Relaxed structures from a DFT study of Ti(OiPr)4 adsorbed on bare NiSi(010), in the setting Pnma, whose b is the shortest axis

They can include metastable forms and reference structures, such as a clean host or a free molecule. Learned potentials proposed many of the starting structures, and made any amorphous part.

A slab (C12H28Ni80O4Si80Ti), relaxed in vdW-DF2 with the first 64 atoms held:
205
Lattice="15.6532 0 0 -1.345 15.5953 0 0 0 32.2276" pbc="T T F"
Si 0.997 0.367 5.198
Si 8.824 0.367 5.198
Si 4.193 1.025 5.198
Si 12.02 1.025 5.198
Ni 6.532 1.247 5.198
Ni 14.358 1.247 5.198
Ni 1.017 2.715 5.198
Ni 8.843 2.715 5.198
Si 4.574 4.266 5.198
Si 12.401 4.266 5.198
Si -0.056 4.923 5.198
Si 7.77 4.923 5.198
Ni 2.282 5.145 5.198
Ni 10.109 5.145 5.198
Ni 4.594 6.615 5.198
Ni 12.42 6.615 5.198
Si 0.324 8.164 5.198
Si 8.151 8.164 5.198
Si 3.52 8.823 5.198
Si 11.347 8.823 5.198
Ni 5.859 9.043 5.198
Ni 13.686 9.043 5.198
Ni 0.344 10.514 5.198
Ni 8.17 10.514 5.198
Si 3.902 12.063 5.198
Si 11.729 12.063 5.198
Si -0.729 12.722 5.198
Si 7.097 12.722 5.198
Ni 1.609 12.943 5.198
Ni 9.436 12.943 5.198
Ni 3.921 14.412 5.198
Ni 11.748 14.412 5.198
Ni 2.56 1.183 6.938
Ni 10.387 1.183 6.938
Ni 4.872 2.652 6.938
Ni 12.699 2.652 6.938
Si 7.211 2.873 6.938
Si 15.037 2.873 6.938
Si 2.58 3.533 6.938
Si 10.406 3.533 6.938
Ni 6.138 5.082 6.938
Ni 13.964 5.082 6.938
Ni 0.623 6.552 6.938
Ni 8.449 6.552 6.938
Si 2.961 6.773 6.938
Si 10.788 6.773 6.938
Si 6.157 7.431 6.938
Si 13.984 7.431 6.938
Ni 1.888 8.981 6.938
Ni 9.714 8.981 6.938
Ni 4.2 10.45 6.938
Ni 12.026 10.45 6.938
Si 6.538 10.672 6.938
Si 14.365 10.672 6.938
Si 1.908 11.33 6.938
Si 9.734 11.33 6.938
Ni 5.465 12.88 6.938
Ni 13.291 12.88 6.938
Ni -0.05 14.349 6.938
Ni 7.776 14.349 6.938
Si 2.288 14.57 6.938
Si 10.115 14.57 6.938
Si 5.484 15.229 6.938
Si 13.311 15.229 6.938
Si 1.01 0.391 8.646
Si 8.823 0.432 8.636
Si 4.218 1.034 8.641
Si 12.055 1.012 8.63
Ni 6.535 1.231 8.643
Ni 14.382 1.209 8.647
Ni 1.018 2.712 8.635
Si 4.608 4.316 8.642
Si 12.37 4.322 8.611
Si 0.031 4.907 8.578
Si 0.331 8.225 8.622
Si 3.577 8.839 8.64
Si 3.896 12.114 8.634
Si -0.696 12.743 8.649
Si 7.138 12.737 8.638
Ni 8.806 2.761 8.723
Si 7.794 4.949 8.664
Ni 2.326 5.122 8.658
Ni 10.113 5.131 8.658
Ni 4.582 6.636 8.674
Ni 12.377 6.648 8.699
Si 8.19 8.185 8.677
Si 11.36 8.846 8.677
Ni 5.9 9.004 8.695
Ni 13.684 9.037 8.663
Ni 0.309 10.546 8.658
Ni 8.147 10.521 8.661
Si 11.739 12.066 8.681
Ni 1.62 12.928 8.661
Ni 9.459 12.906 8.673
Ni 3.884 14.438 8.664
Ni 11.718 14.41 8.667
Ni 14.06 5.062 10.221
Ni 12.706 2.687 10.265
Si 15.009 2.88 10.335
Ni 0.618 6.594 10.314
Si 14.076 7.391 10.305
Ni 1.935 8.983 10.336
Ni 5.498 12.892 10.343
Ni 7.742 14.426 10.347
Ni 2.617 1.163 10.392
Ni 10.437 1.197 10.377
Ni 4.839 2.704 10.356
Si 7.13 2.855 10.406
Si 2.559 3.466 10.387
Si 10.477 3.539 10.43
Ni 8.434 6.572 10.444
Si 2.897 6.81 10.357
Si 6.218 7.378 10.438
Ni 4.164 10.523 10.368
Si 6.47 10.733 10.35
Si 14.292 10.685 10.395
Si 9.727 11.243 10.402
Si 1.913 11.295 10.383
Ni 13.347 12.872 10.388
Ni -0.073 14.414 10.405
Si 2.238 14.582 10.408
Si 10.049 14.616 10.365
Si 5.486 15.199 10.377
Si 13.332 15.198 10.39
Ni 6.225 5.058 10.475
Si 10.715 6.699 10.46
Ni 9.78 8.919 10.487
Ni 11.971 10.483 10.499
Ni 12.542 6.572 11.761
Ni 6.559 1.229 11.944
Ni 14.369 1.283 11.906
Ni 0.968 2.763 11.925
Ni 8.851 2.752 11.865
Si 4.409 4.393 11.941
Ni 2.242 5.161 11.871
Ni 4.553 6.675 11.87
Ni 13.73 8.992 11.876
Ni 5.871 9.093 11.852
Ni 0.327 10.518 11.893
Ni 8.107 10.606 11.898
Ni 1.643 12.932 11.927
Ni 9.428 12.964 11.86
Ni 3.921 14.449 11.926
Ni 11.728 14.486 11.888
Si 12.574 4.285 11.98
Si -0.045 4.863 12.048
Si 3.598 8.78 12.033
Si 11.624 12.23 12.011
Si 0.905 0.474 12.081
Si 8.748 0.46 12.059
Si 4.281 0.964 12.091
Si 12.095 0.983 12.057
Si 7.98 4.878 12.127
Si 0.267 8.216 12.052
Si 8.068 8.307 12.124
Si 3.833 12.158 12.071
Si -0.626 12.639 12.07
Si 7.146 12.71 12.064
Ni 10.332 5.064 12.174
Si 11.466 8.612 12.165
O 7.541 5.539 13.75
O 10.701 8.481 13.8
H 6.018 4.16 14.033
Ti 9.041 6.992 14.172
H 11.153 3.049 14.333
O 10.328 5.594 14.322
H 5.166 6.464 14.548
H 13.434 9.172 14.519
H 11.705 11.078 14.497
C 6.589 4.829 14.684
H 12.257 5.251 14.943
H 6.931 10.016 14.973
H 10.036 10.766 14.996
H 12.954 7.556 15.059
C 11.324 9.011 15.076
H 8.015 3.277 15.189
C 12.799 8.625 15.22
C 11.08 10.516 15.195
C 11.098 3.474 15.334
C 11.251 5.001 15.301
C 5.646 5.848 15.313
O 8.388 7.849 15.62
C 7.366 3.991 15.696
H 10.147 3.184 15.783
H 5.863 8.907 15.848
H 11.908 3.043 15.93
H 4.862 5.318 15.862
H 10.752 8.504 15.852
H 6.179 6.497 16.006
C 6.704 9.596 15.955
H 13.127 8.875 16.234
H 11.334 10.845 16.208
H 6.658 3.431 16.313
H 7.966 4.624 16.354
C 7.931 8.884 16.537
H 8.756 9.602 16.614
H 6.403 10.413 16.616
C 11.038 5.607 16.697
H 11.207 6.683 16.707
H 10.024 5.411 17.056
H 11.741 5.15 17.398
H 6.867 7.541 17.884
C 7.691 8.257 17.917
H 8.588 7.741 18.265
H 7.438 9.037 18.639
